Relaxed surfaces of PtPd2S (Cmcm)

Miller indices refer to the conventional cell with roughly a = 7.3 Å, b = 5.3 Å, c = 6.5 Å. A slab's termination, or an adsorbate's site, needn't be the most stable one. Unless it was free, the lattice is the bulk crystal's, which may come from another functional.

A (110) slab (8 Pd, 4 Pt and 4 S atoms), relaxed in r2SCAN:
16
Lattice="4.5457 0 0 0 6.5426 0 0 0 22.6119" pbc="T T F"
Pd 4.499 1.636 7.341
S 2.203 1.636 7.751
Pd 0.897 4.907 8.556
Pt 3.042 0.011 9.169
Pt 3.042 3.261 9.169
Pd 0.725 1.636 9.906
S 4.02 4.907 10.373
Pd 1.709 4.907 11.166
Pd 2.979 1.636 11.446
S 0.668 1.636 12.238
Pd 3.963 4.907 12.706
Pt 1.646 3.282 13.443
Pt 1.646 6.532 13.443
Pd 3.791 1.636 14.056
S 2.484 4.907 14.861
Pd 0.189 4.907 15.271

A (110) slab with OH added as an adsorbate (1 H, 1 O, 16 Pd, 8 Pt and 8 S atoms), relaxed in r2SCAN with the first 16 atoms held:
34
Lattice="4.5457 6.5426 0 -4.5457 6.5426 0 0 0 22.6119" pbc="T T F"
Pd -0.047 1.636 6.091
Pd -0.047 8.178 6.091
S -2.342 8.178 6.501
S 2.203 8.178 6.501
Pd 0.897 4.907 7.306
Pd 0.897 11.45 7.306
Pt -1.504 3.261 7.919
Pt -1.504 6.553 7.919
Pt 3.042 6.553 7.919
Pt -1.504 9.803 7.919
Pd 0.725 1.636 8.656
Pd 0.725 8.178 8.656
S -0.526 4.907 9.123
S -0.526 11.45 9.123
Pd -2.837 4.907 9.916
Pd 1.709 4.907 9.916
Pd 2.991 8.166 10.186
Pd -1.584 8.122 10.257
S 0.661 1.616 11.004
S 0.635 8.16 10.954
Pd -0.594 11.467 11.446
Pd -0.583 4.928 11.473
Pt 1.693 9.796 12.104
Pt 1.617 3.295 12.185
Pt 1.637 6.559 12.183
Pt -2.959 6.514 12.294
Pd -0.748 1.623 12.82
Pd -0.728 8.332 12.858
S -2.05 4.853 13.585
S 2.449 4.949 13.582
Pd 0.174 4.857 14.048
Pd 0.206 11.21 14.007
O -0.418 9.28 14.759
H 0.338 8.848 15.175
